Relaxed structures from a DFT study of an O vacancy in amorphous In-Ga-Zn oxide (In:Ga:Zn = 10:1:1)

They can include metastable forms and reference structures, such as a clean host or a free molecule. Learned potentials proposed many of the starting structures, and made any amorphous part.

A periodic cell (Ga6In60O104Zn6, charge +2), relaxed in r2SCAN:
176
Lattice="13.3636 0 0 0 13.3636 0 0 0 13.3636" pbc="T T T"
In 4.16 12.624 0.015
In 6.338 9.973 0.132
In 10.605 3.749 0.244
O 3.533 8.14 0.171
In 4.229 3.274 0.268
O 0.926 6.166 0.59
In 8.144 6.518 0.703
O 11.034 1.741 0.774
O 2.154 12.976 0.848
O 4.312 5.495 0.881
O 1.416 9.776 0.907
O 12.467 4.244 1.082
Zn 8.263 12.613 1.15
In 7.542 3.289 1.174
O 6.769 8.198 1.297
O 4.561 10.697 1.254
O 10.081 9.781 1.437
O 2.517 3.135 1.478
In 2.743 6.815 1.547
In 12.891 9.307 1.587
O 7.816 1.188 1.776
O 7.383 11.012 1.753
O 4.545 0.201 1.871
In 12.869 2.247 1.922
O 10.098 12.811 1.935
O 5.555 2.945 1.995
O 7.148 5.192 1.985
O 9.544 3.474 2.159
In 2.597 1.144 2.283
O 12.196 7.555 2.337
In 2.825 10.076 2.376
Zn 5.222 4.788 2.597
In 13.123 5.761 2.609
In 8.309 9.198 2.6
In 9.783 1.34 2.725
O 8.898 7.116 2.748
Zn 5.535 7.92 2.824
O 12.59 10.955 2.791
In 6.051 1.067 2.944
O 3.675 8.21 2.988
In 10.564 11.143 3.023
In 5.604 11.213 3.023
O 0.72 1.204 3.242
O 1.714 6.354 3.3
O 0.406 3.947 3.473
Zn 10.695 7.502 3.537
O 11.549 2.189 3.616
O 1.442 9.388 3.849
O 3.614 11.402 3.815
O 5.575 6.232 3.867
O 6.496 9.38 3.875
In 7.689 5.963 4.007
In 10.459 3.972 4.068
O 9.941 9.238 4.069
O 6.567 12.649 4.058
O 3.3 1.063 4.347
In 2.243 4.606 4.348
O 11.358 5.834 4.351
O 4.226 3.943 4.466
In 0.216 10.822 4.572
O 8.495 4.215 4.701
O 9.096 1.185 4.794
O 5.997 1.724 4.93
In 13.324 2.437 4.937
In 2.579 7.951 4.911
Ga 3.013 12.697 4.949
O 10.332 11.69 5.013
Ga 4.291 2.312 5.309
O 1.252 12.371 5.443
In 7.683 2.606 5.749
O 3.087 6.053 5.716
O 11.492 3.591 5.939
In 5.215 5.56 5.891
In 6.279 8.94 5.935
Ga 9.623 13.116 5.867
O 7.009 6.899 5.957
O 1.335 3.759 6.098
In 10.31 9.754 6.078
O 12.468 10.086 6.097
In 6.246 12.744 6.082
O 0.905 7.504 6.228
O 4.124 8.877 6.223
O 4.071 12.553 6.451
In 11.336 5.628 6.67
O 13.301 1.428 6.825
O 11.157 7.758 6.808
O 8.322 9.128 6.804
O 6.475 3.928 6.935
Ga 12.899 8.465 6.886
O 8.196 12.524 6.875
O 6.059 10.764 7.029
O 3.736 2.364 7.058
O 10.807 0.05 7.294
In 11.145 2.069 7.284
In 1.637 5.764 7.319
O 8.887 2.249 7.442
In 0.628 12.717 7.395
O 9.376 5.463 7.474
In 3.901 10.592 7.531
O 6.194 0.831 7.614
In 1.594 2.524 7.845
In 8.296 7.197 7.811
O 4.754 5.725 7.874
O 12.975 5.372 8.027
In 8.035 10.795 8.124
O 1.817 10.902 8.143
In 4.222 0.521 8.231
O 10.281 10.352 8.154
O 2.075 0.47 8.469
In 4.678 3.765 8.483
In 8.139 3.966 8.501
O 13.018 8.832 8.679
In 7.957 0.777 8.796
O 2.465 4.294 8.803
O 2.347 7.033 8.86
O 6.608 7.784 8.937
O 11.295 3.08 9.049
In 4.555 7.378 9.043
In 10.95 12.105 9.094
O 12.923 12.624 9.2
O 4.13 12.06 9.28
In 1.583 8.934 9.393
O 3.828 9.342 9.361
In 11.133 8.799 9.501
O 8.982 12.429 9.528
O 4.086 2.032 9.751
O 6.292 3.558 9.814
In 12.736 4.365 9.849
O 9.262 7.902 9.755
O 0.641 2.552 9.871
O 7.017 10.508 9.91
In 2.103 12.028 10.049
O 8.637 2.394 10.132
O 8.456 5.321 10.056
Zn 13.04 0.909 10.291
O 6.704 0.213 10.409
Ga 10.376 2.519 10.56
In 2.389 5.639 10.579
O 11.813 7.009 10.674
In 5.017 10.728 10.65
O 4.378 6.163 10.816
In 7.424 8.472 10.762
O 1.046 10.394 10.924
In 2.453 2.05 11.048
O 11.015 10.394 10.958
O 11.243 0.948 11.054
In 5.735 1.808 11.123
In 10.002 6.131 11.087
O 1.377 0.237 11.291
O 1.652 7.776 11.342
In 7.842 11.976 11.296
In 7.129 4.629 11.448
O 0.479 5.133 11.434
O 11.005 4.077 11.495
O 5.55 8.934 11.774
Zn 12.741 10.705 11.805
O 3.331 11.286 11.874
O 2.779 3.876 12.049
O 6.962 6.583 12.225
In 13.246 7.102 12.225
O 8.217 9.811 12.266
In 2.362 9.488 12.446
O 5.976 11.782 12.414
O 4.074 1.313 12.452
In 4.955 6.987 12.633
O 6.182 3.222 12.679
In 10.186 9.289 12.775
O 8.99 12.804 12.754
O 9.748 7.197 12.88
O 12.364 8.97 12.933
O 12.696 12.339 12.925
In 10.911 0.029 12.99
Ga 0.817 0.081 13.086
O 8.678 4.452 13.073
In 1.059 4.046 13.345
O 0.436 1.903 13.359

A periodic cell (Ga6In60O104Zn6, charge +2), relaxed in HSE06:
176
Lattice="13.3636 0 0 0 13.3636 0 0 0 13.3636" pbc="T T T"
In 4.165 12.624 0.013
In 6.357 9.977 0.132
In 10.601 3.733 0.247
O 3.518 8.117 0.16
In 4.23 3.26 0.252
O 0.933 6.134 0.573
In 8.119 6.512 0.713
O 11.022 1.727 0.772
O 2.161 13.003 0.816
O 4.31 5.486 0.876
O 1.444 9.786 0.931
O 12.466 4.223 1.078
In 7.54 3.279 1.181
Zn 8.293 12.601 1.158
O 6.772 8.203 1.306
O 4.58 10.696 1.259
O 2.517 3.106 1.431
In 2.752 6.79 1.537
O 10.042 9.777 1.454
In 12.946 9.271 1.625
O 4.538 0.228 1.847
O 7.808 1.188 1.784
O 7.38 11.01 1.766
In 12.852 2.236 1.915
O 5.555 2.942 1.975
O 7.16 5.178 1.994
O 10.092 12.805 1.988
O 9.548 3.457 2.164
In 2.592 1.145 2.271
O 12.227 7.537 2.375
In 2.859 10.056 2.386
Zn 5.225 4.78 2.591
In 13.144 5.743 2.577
In 8.302 9.19 2.608
In 9.777 1.34 2.726
O 8.876 7.113 2.76
Zn 5.54 7.911 2.838
O 12.587 10.901 2.823
In 6.04 1.069 2.936
O 3.675 8.189 2.987
In 10.57 11.121 3.029
In 5.619 11.205 3.023
O 0.724 1.236 3.229
O 1.721 6.346 3.278
O 0.405 3.969 3.49
Zn 10.689 7.49 3.536
O 11.548 2.197 3.614
O 3.628 11.404 3.797
O 5.594 6.212 3.877
O 1.468 9.397 3.862
O 6.495 9.383 3.885
In 7.692 5.954 4.014
In 10.453 3.969 4.064
O 9.929 9.229 4.075
O 6.506 12.665 4.078
O 3.305 1.048 4.339
In 2.226 4.634 4.373
O 11.313 5.824 4.375
O 4.189 3.954 4.464
In 0.225 10.802 4.592
O 8.499 4.222 4.708
O 9.073 1.191 4.777
O 5.998 1.777 4.897
In 13.32 2.454 4.928
In 2.584 7.966 4.923
Ga 3.03 12.685 4.942
O 10.309 11.668 5.012
Ga 4.284 2.318 5.288
O 1.271 12.342 5.453
In 7.673 2.623 5.743
O 3.082 6.076 5.722
Ga 9.591 13.112 5.821
O 11.479 3.601 5.937
In 5.209 5.576 5.897
In 6.276 8.947 5.936
O 6.991 6.918 5.967
O 1.327 3.776 6.102
In 10.306 9.737 6.076
O 12.46 10.077 6.097
In 6.241 12.712 6.1
O 4.124 8.908 6.211
O 0.922 7.536 6.255
O 4.069 12.534 6.458
In 11.31 5.636 6.66
O 13.314 1.442 6.804
O 11.163 7.756 6.782
O 8.321 9.131 6.822
O 6.469 3.941 6.936
Ga 12.89 8.466 6.903
O 8.194 12.497 6.856
O 3.749 2.367 7.045
O 6.057 10.749 7.045
O 10.78 0.098 7.223
In 11.136 2.096 7.27
In 1.63 5.788 7.327
O 8.865 2.268 7.434
In 0.675 12.741 7.395
O 9.358 5.486 7.487
In 3.9 10.587 7.549
O 6.195 0.795 7.617
In 1.609 2.536 7.822
In 8.28 7.212 7.824
O 4.747 5.733 7.876
O 12.962 5.388 8.015
In 8.034 10.796 8.125
In 4.222 0.518 8.222
O 10.283 10.354 8.159
O 1.831 10.92 8.179
O 2.093 0.494 8.46
In 4.691 3.77 8.466
In 8.133 3.982 8.504
O 13.004 8.83 8.696
In 7.955 0.799 8.798
O 2.467 4.305 8.785
O 2.336 7.043 8.876
In 10.93 12.163 8.941
O 11.318 3.079 9.041
O 6.606 7.77 8.973
In 4.552 7.373 9.062
O 12.882 12.659 9.132
O 4.144 12.066 9.298
In 1.567 8.935 9.416
O 3.834 9.338 9.361
In 11.129 8.819 9.545
O 8.996 12.452 9.508
O 4.101 2.037 9.728
O 0.661 2.555 9.843
O 6.291 3.576 9.813
In 12.763 4.355 9.817
O 9.261 7.904 9.752
O 7.036 10.524 9.917
O 8.655 2.411 10.104
O 8.476 5.301 10.082
In 2.135 12.011 10.076
Zn 13.041 0.915 10.264
O 6.747 0.249 10.433
Ga 10.383 2.553 10.552
In 2.383 5.627 10.565
O 11.799 7.034 10.713
In 5.029 10.715 10.658
O 4.342 6.183 10.824
In 7.437 8.486 10.77
O 1.042 10.406 10.941
In 2.468 2.044 11.014
O 11.257 0.998 11.056
In 5.729 1.817 11.112
In 10.006 6.138 11.095
O 10.998 10.305 11.053
O 1.385 0.24 11.265
In 7.853 11.991 11.292
O 0.481 5.137 11.404
O 1.639 7.798 11.35
O 11.001 4.091 11.503
In 7.151 4.609 11.462
O 5.567 8.931 11.781
Zn 12.729 10.682 11.845
O 3.344 11.263 11.882
O 2.765 3.854 12.031
O 6.939 6.545 12.249
In 13.254 7.098 12.223
O 8.214 9.789 12.28
O 4.079 1.306 12.419
O 5.981 11.776 12.404
In 2.354 9.486 12.462
In 4.949 6.987 12.627
O 6.173 3.213 12.665
In 10.184 9.258 12.813
O 9.024 12.76 12.756
In 10.919 0.054 12.945
O 9.718 7.177 12.892
O 12.693 12.365 12.905
O 12.389 8.936 12.999
Ga 0.818 0.096 13.063
O 8.674 4.411 13.091
In 1.059 4.02 13.326
O 0.408 1.904 13.353

A periodic cell (Ga6In60O104Zn6, charge +2), relaxed in r2SCAN:
176
Lattice="13.3636 0 0 0 13.3636 0 0 0 13.3636" pbc="T T T"
In 6.33 9.977 0.137
In 4.261 3.256 0.167
O 3.463 8.116 0.219
In 10.627 3.697 0.332
O 0.92 6.105 0.59
In 8.117 6.483 0.725
O 11.035 1.681 0.812
O 2.204 13.03 0.842
O 4.304 5.476 0.872
O 1.38 9.793 0.923
In 7.561 3.315 1.026
O 12.489 4.2 1.085
Zn 8.294 12.557 1.125
O 4.537 10.641 1.236
O 6.713 8.156 1.276
O 2.527 3.074 1.353
O 10.101 9.757 1.468
In 2.719 6.737 1.577
In 12.857 9.262 1.589
O 7.866 1.157 1.658
O 7.388 10.973 1.735
O 5.618 2.86 1.808
O 4.607 0.082 1.875
In 12.89 2.207 1.944
O 7.106 5.136 1.99
O 10.11 12.754 1.958
O 9.508 3.414 2.224
In 2.675 1.161 2.322
O 12.166 7.514 2.367
In 2.819 10.009 2.384
Zn 5.164 4.665 2.598
In 13.095 5.718 2.588
In 8.293 9.17 2.602
In 9.766 1.292 2.735
In 6.132 1.012 2.844
O 8.851 7.093 2.769
Zn 5.521 7.875 2.833
O 12.581 10.888 2.837
O 3.656 8.138 3.008
In 5.571 11.222 2.982
In 10.56 11.103 3.081
O 0.767 1.194 3.259
O 1.666 6.317 3.332
O 0.336 3.903 3.467
O 11.546 2.126 3.633
Zn 10.656 7.455 3.563
O 3.603 11.34 3.826
O 5.553 6.179 3.858
O 1.448 9.325 3.879
O 6.481 9.349 3.853
In 7.657 5.886 3.994
O 6.667 12.558 4.01
O 4.027 3.76 4.055
In 10.418 3.892 4.124
O 9.921 9.206 4.103
O 3.387 1.028 4.336
In 2.168 4.532 4.337
O 11.289 5.781 4.391
In 0.237 10.766 4.599
O 9.09 1.167 4.816
O 6.036 1.586 4.814
O 8.476 4.206 4.821
In 13.302 2.374 4.94
In 2.569 7.876 4.923
Ga 3.026 12.695 4.925
O 10.343 11.658 5.074
Ga 4.43 2.424 5.281
O 1.262 12.34 5.44
O 3.068 5.946 5.735
In 7.577 2.587 5.763
In 5.173 5.693 5.893
In 6.328 8.918 5.909
Ga 9.606 13.097 5.887
O 11.475 3.537 5.975
O 7.033 6.863 5.973
In 6.235 12.718 6.011
O 1.245 3.747 6.11
In 10.325 9.705 6.117
O 12.5 10.063 6.161
O 5.761 3.691 6.303
O 0.935 7.476 6.295
O 4.169 8.736 6.267
O 4.071 12.464 6.434
In 11.33 5.595 6.664
O 13.275 1.355 6.834
O 11.175 7.722 6.817
Ga 12.911 8.43 6.937
O 8.328 9.066 6.85
O 8.165 12.508 6.894
O 3.59 2.218 6.958
O 6.07 10.723 7.004
In 11.173 2.02 7.32
In 1.592 5.692 7.338
O 10.726 0.041 7.372
O 8.792 2.252 7.427
In 0.644 12.624 7.396
O 6.165 0.846 7.526
In 3.917 10.524 7.511
O 9.409 5.417 7.571
In 1.558 2.468 7.822
O 4.953 5.677 7.942
In 8.277 7.131 7.882
O 12.944 5.332 8.052
O 1.824 10.81 8.135
In 8.038 10.751 8.133
In 4.199 0.459 8.173
O 10.296 10.279 8.189
In 4.665 3.642 8.255
O 2.053 0.398 8.517
In 7.938 0.685 8.718
In 8.614 3.829 8.788
O 2.517 4.23 8.752
O 13.015 8.688 8.757
O 2.396 6.942 8.886
In 4.563 7.354 9.014
O 6.619 7.683 9.05
O 11.091 3.138 9.06
O 4.131 12.006 9.248
In 10.954 12.025 9.152
O 12.934 12.542 9.19
In 1.605 8.864 9.412
O 3.832 9.29 9.363
O 6.394 3.487 9.493
In 11.114 8.669 9.547
O 8.973 12.355 9.523
O 4.141 2.006 9.679
O 0.585 2.538 9.824
O 9.243 7.845 9.806
In 12.622 4.398 9.9
O 7 10.467 9.911
In 2.112 11.976 10.043
O 8.716 2.172 10.194
O 8.37 5.294 10.181
O 6.679 0.166 10.339
Zn 13.108 0.833 10.264
In 2.455 5.534 10.56
In 5.013 10.711 10.649
Ga 10.446 2.349 10.663
O 11.733 6.764 10.736
In 7.439 8.473 10.82
O 4.526 6.064 10.871
O 1.054 10.343 10.921
In 5.832 1.845 11.023
In 2.503 1.999 10.962
In 6.494 4.972 10.997
O 11.037 10.329 10.964
O 11.324 0.789 11.055
O 1.414 0.214 11.292
In 9.883 5.977 11.338
O 1.683 7.719 11.349
In 7.836 11.967 11.289
O 0.522 5.077 11.417
O 11.038 3.921 11.554
O 5.514 8.941 11.8
Zn 12.759 10.651 11.823
O 3.324 11.265 11.867
O 2.798 3.829 11.965
O 6.955 6.632 12.224
In 13.258 7.029 12.206
O 8.209 9.841 12.282
O 4.161 1.305 12.377
O 6.155 3.42 12.439
O 5.977 11.782 12.404
In 2.341 9.472 12.469
O 9.051 12.729 12.737
In 4.974 7.049 12.756
In 10.179 9.311 12.794
O 12.373 8.903 12.922
O 9.704 7.267 12.952
O 12.752 12.279 12.955
Ga 0.844 0.076 13.092
O 8.833 4.577 13.148
In 10.963 13.316 13.051
O 0.372 1.87 13.341
In 1.061 3.976 13.303
In 4.173 12.632 13.344

A periodic cell (Ga6In60O104Zn6, charge +2), relaxed in HSE06:
176
Lattice="13.3636 0 0 0 13.3636 0 0 0 13.3636" pbc="T T T"
In 6.35 9.98 0.139
In 4.267 3.238 0.151
O 3.465 8.115 0.202
In 10.621 3.692 0.325
O 0.944 6.085 0.558
In 8.103 6.46 0.723
O 11.025 1.682 0.813
O 2.199 13.038 0.822
O 4.31 5.48 0.858
O 1.402 9.776 0.96
In 7.582 3.305 1.09
O 12.495 4.188 1.051
Zn 8.325 12.551 1.145
O 2.534 3.06 1.31
O 6.731 8.163 1.283
O 4.566 10.649 1.251
O 10.085 9.745 1.476
In 2.748 6.737 1.558
In 12.885 9.23 1.618
O 7.863 1.156 1.697
O 4.581 0.146 1.833
O 5.628 2.865 1.789
O 7.397 10.964 1.751
In 12.87 2.216 1.939
O 7.113 5.134 2.01
O 10.114 12.753 2.008
O 9.531 3.405 2.246
In 2.662 1.166 2.306
O 12.195 7.486 2.408
In 2.85 10.002 2.397
In 13.16 5.716 2.49
Zn 5.16 4.659 2.592
In 8.301 9.151 2.597
In 6.108 1.005 2.839
In 9.772 1.293 2.751
O 8.84 7.083 2.77
Zn 5.535 7.86 2.836
O 12.577 10.833 2.869
O 3.669 8.135 3.004
In 5.602 11.175 3.002
In 10.565 11.083 3.088
O 0.769 1.254 3.248
O 1.693 6.316 3.29
O 0.31 3.956 3.478
O 11.548 2.146 3.638
Zn 10.652 7.435 3.572
O 3.628 11.346 3.808
O 5.567 6.163 3.871
O 1.486 9.34 3.902
O 6.496 9.336 3.867
O 3.986 3.756 4.041
In 7.663 5.884 4.002
O 6.601 12.57 4.031
In 10.411 3.902 4.142
O 9.914 9.196 4.107
O 3.38 1.01 4.322
In 2.152 4.559 4.342
O 11.165 5.799 4.503
In 0.243 10.74 4.62
O 9.075 1.161 4.807
O 6.026 1.627 4.785
O 8.457 4.199 4.814
In 13.295 2.407 4.933
In 2.581 7.889 4.93
Ga 3.039 12.68 4.917
O 10.312 11.634 5.076
Ga 4.409 2.424 5.259
O 1.276 12.309 5.449
In 7.561 2.592 5.747
O 3.062 5.966 5.726
In 5.167 5.7 5.894
In 6.321 8.918 5.915
Ga 9.577 13.087 5.856
O 11.466 3.539 5.984
O 7.015 6.878 5.985
In 6.225 12.689 6.032
O 1.249 3.758 6.101
In 10.317 9.683 6.116
O 12.482 10.024 6.14
O 4.165 8.77 6.25
O 5.743 3.704 6.3
O 0.944 7.492 6.311
O 4.064 12.448 6.441
In 11.287 5.598 6.694
O 13.292 1.368 6.814
O 3.594 2.214 6.948
O 11.164 7.726 6.884
O 8.32 9.069 6.865
O 8.158 12.494 6.893
Ga 12.903 8.419 6.959
O 6.067 10.711 7.015
O 10.7 0.074 7.324
In 11.181 2.03 7.308
In 1.589 5.713 7.339
O 8.751 2.271 7.419
In 0.69 12.645 7.399
O 6.159 0.808 7.53
In 3.916 10.52 7.527
O 9.37 5.423 7.602
In 1.571 2.473 7.796
O 4.911 5.691 7.929
In 8.263 7.148 7.89
O 12.938 5.341 8.047
In 8.034 10.752 8.136
In 4.197 0.455 8.165
In 4.663 3.652 8.234
O 10.289 10.286 8.184
O 1.84 10.833 8.166
O 2.069 0.41 8.52
In 7.94 0.693 8.712
O 2.515 4.235 8.723
In 8.539 3.839 8.781
O 13.022 8.717 8.768
O 2.386 6.941 8.912
In 4.561 7.344 9.039
In 10.937 12.066 9.025
O 11.159 3.111 9.053
O 6.616 7.661 9.082
O 12.894 12.58 9.13
O 4.146 12.009 9.266
In 1.601 8.868 9.44
O 3.837 9.283 9.36
O 6.382 3.522 9.478
O 8.986 12.37 9.514
In 11.115 8.681 9.556
O 4.152 2.012 9.656
O 0.622 2.532 9.805
O 9.242 7.841 9.798
In 12.672 4.359 9.87
O 7.018 10.477 9.918
O 8.735 2.191 10.149
In 2.143 11.966 10.063
O 8.382 5.258 10.231
Zn 13.106 0.837 10.253
O 6.724 0.196 10.358
In 2.465 5.499 10.537
Ga 10.449 2.394 10.645
In 5.028 10.701 10.657
O 11.737 6.83 10.755
In 7.45 8.476 10.826
In 2.52 1.977 10.937
O 4.514 6.056 10.872
O 1.053 10.367 10.938
In 5.816 1.843 11.011
In 6.502 4.963 11.023
O 11.022 10.248 11.022
O 11.337 0.858 11.076
O 1.415 0.21 11.277
In 9.91 6.003 11.3
In 7.851 11.976 11.291
O 0.531 5.087 11.385
O 1.679 7.759 11.362
O 11.029 3.962 11.544
O 5.535 8.943 11.803
Zn 12.74 10.639 11.84
O 2.788 3.803 11.939
O 3.34 11.247 11.877
O 6.934 6.619 12.24
In 13.274 7.037 12.186
O 4.155 1.289 12.345
O 8.215 9.82 12.292
O 6.116 3.406 12.404
O 5.986 11.775 12.397
In 2.326 9.485 12.491
In 4.963 7.055 12.733
O 9.07 12.706 12.746
In 10.182 9.27 12.816
O 9.688 7.23 12.95
O 12.737 12.302 12.937
O 12.395 8.877 12.976
In 10.963 13.349 13.016
Ga 0.839 0.081 13.079
O 8.807 4.52 13.192
O 0.36 1.868 13.346
In 1.071 3.949 13.271
In 4.175 12.63 13.344

A periodic cell (Ga6In60O104Zn6, charge +2), relaxed in r2SCAN:
176
Lattice="13.3636 0 0 0 13.3636 0 0 0 13.3636" pbc="T T T"
O 0.018 1.795 0.067
In 6.336 9.991 0.141
In 4.216 3.281 0.17
In 10.641 3.788 0.227
O 3.453 8.121 0.231
O 0.888 6.142 0.582
In 8.121 6.528 0.717
O 2.178 13.109 0.844
In 7.589 3.314 0.946
O 4.284 5.459 0.876
O 1.401 9.83 0.922
O 12.476 4.209 1.09
Zn 8.343 12.592 1.081
O 4.556 10.652 1.244
O 2.376 3.012 1.274
O 6.733 8.185 1.298
O 10.117 9.865 1.459
In 2.714 6.738 1.578
In 12.858 9.334 1.566
O 7.857 1.127 1.675
O 7.421 11.018 1.741
O 4.613 0.096 1.849
O 5.62 2.868 1.765
O 10.272 12.961 1.825
O 7.162 5.116 2
In 13.138 2.357 2.078
O 9.617 3.297 2.111
In 2.74 1.156 2.36
O 12.184 7.597 2.382
In 2.849 10 2.383
Zn 5.217 4.669 2.592
In 13.086 5.79 2.599
In 8.326 9.22 2.613
O 8.878 7.136 2.777
Zn 5.545 7.893 2.85
O 12.622 10.97 2.808
In 6.11 1.041 2.851
In 9.684 1.286 2.854
O 3.674 8.129 3.014
In 5.601 11.237 2.983
In 10.604 11.234 3
O 1.669 6.324 3.33
O 0.896 1.27 3.418
O 11.594 2.107 3.529
O 0.312 3.963 3.508
Zn 10.677 7.521 3.582
O 3.633 11.336 3.828
O 5.582 6.179 3.86
O 1.472 9.344 3.882
O 6.506 9.373 3.864
O 3.999 3.713 3.977
In 10.482 3.897 4.042
In 7.691 5.91 3.989
O 6.656 12.603 4.016
O 9.956 9.29 4.08
O 3.539 0.991 4.327
In 2.188 4.553 4.35
O 11.334 5.786 4.317
In 0.267 10.805 4.572
O 8.546 4.21 4.747
O 6.112 1.671 4.801
O 9.129 1.216 4.878
In 2.594 7.898 4.933
Ga 3.076 12.69 4.934
In 13.292 2.415 5.022
O 10.378 11.751 4.994
Ga 4.479 2.46 5.276
O 1.3 12.371 5.425
O 3.089 5.958 5.729
In 7.61 2.673 5.799
O 11.484 3.517 5.939
In 5.2 5.767 5.912
In 6.375 8.948 5.924
Ga 9.644 13.121 5.923
O 7.082 6.884 5.97
In 6.261 12.739 6.023
O 1.264 3.777 6.121
In 10.354 9.781 6.095
O 12.529 10.12 6.137
O 5.765 3.749 6.281
O 0.944 7.482 6.271
O 4.212 8.728 6.276
O 4.099 12.471 6.454
In 11.362 5.62 6.615
O 11.207 7.749 6.676
O 13.286 1.383 6.885
O 3.619 2.243 6.947
Ga 12.923 8.467 6.888
O 8.372 9.1 6.854
O 8.188 12.52 6.874
O 6.094 10.745 7.015
In 1.59 5.71 7.338
O 10.771 0.055 7.384
In 11.177 2.044 7.375
O 8.81 2.292 7.447
In 0.666 12.612 7.375
O 6.179 0.874 7.527
In 3.946 10.533 7.524
O 9.475 5.443 7.559
In 1.592 2.484 7.833
O 4.946 5.703 7.947
In 8.313 7.146 7.894
O 12.931 5.311 8.04
O 1.856 10.805 8.108
In 8.077 10.782 8.148
In 4.216 0.473 8.182
O 10.344 10.377 8.172
In 4.683 3.669 8.256
O 2.066 0.417 8.517
In 7.929 0.744 8.748
O 13.018 8.713 8.704
O 2.52 4.252 8.75
In 8.819 3.848 8.862
O 2.387 6.968 8.872
In 4.561 7.376 9.019
O 6.619 7.701 9.023
O 11.026 3.088 9.141
In 10.963 12.149 9.242
O 13.027 12.479 9.175
O 4.109 12.029 9.266
In 1.599 8.895 9.386
O 3.834 9.306 9.369
O 6.377 3.508 9.519
In 11.127 8.786 9.542
O 8.927 12.379 9.502
O 4.137 2.025 9.671
O 0.587 2.552 9.828
O 9.246 7.93 9.769
In 12.583 4.359 9.883
O 6.976 10.483 9.9
In 2.071 12.008 10.037
O 8.383 5.382 10.137
Zn 13.119 0.831 10.18
O 8.681 2.2 10.224
O 6.654 0.194 10.358
In 2.434 5.564 10.545
O 11.728 6.986 10.736
In 4.994 10.735 10.658
O 11.282 0.592 10.751
In 7.409 8.488 10.8
Ga 10.363 2.272 10.936
O 4.508 6.073 10.864
O 1.054 10.354 10.914
In 5.843 1.902 11.019
In 2.514 2.002 10.953
In 6.527 4.999 10.983
O 11.029 10.42 10.957
O 1.376 0.262 11.334
In 9.904 6.111 11.297
O 1.697 7.745 11.34
In 7.802 11.979 11.271
O 0.483 5.134 11.382
O 11.042 4.144 11.455
O 5.474 8.964 11.805
Zn 12.763 10.687 11.814
O 3.3 11.303 11.876
O 2.742 3.844 11.964
O 6.931 6.664 12.216
In 13.246 7.11 12.182
O 8.155 9.809 12.274
O 4.154 1.348 12.376
O 5.964 11.802 12.413
O 6.154 3.461 12.451
In 2.35 9.491 12.464
In 4.949 7.06 12.732
O 9.159 12.384 12.733
O 10.21 1.922 12.832
In 10.15 9.426 12.778
O 9.697 7.362 12.946
O 12.364 8.98 12.92
In 10.94 13.358 12.91
O 12.709 12.287 12.967
Ga 0.774 0.097 13.13
In 0.982 4.039 13.234
O 8.822 4.683 13.15
In 4.154 12.663 13.327
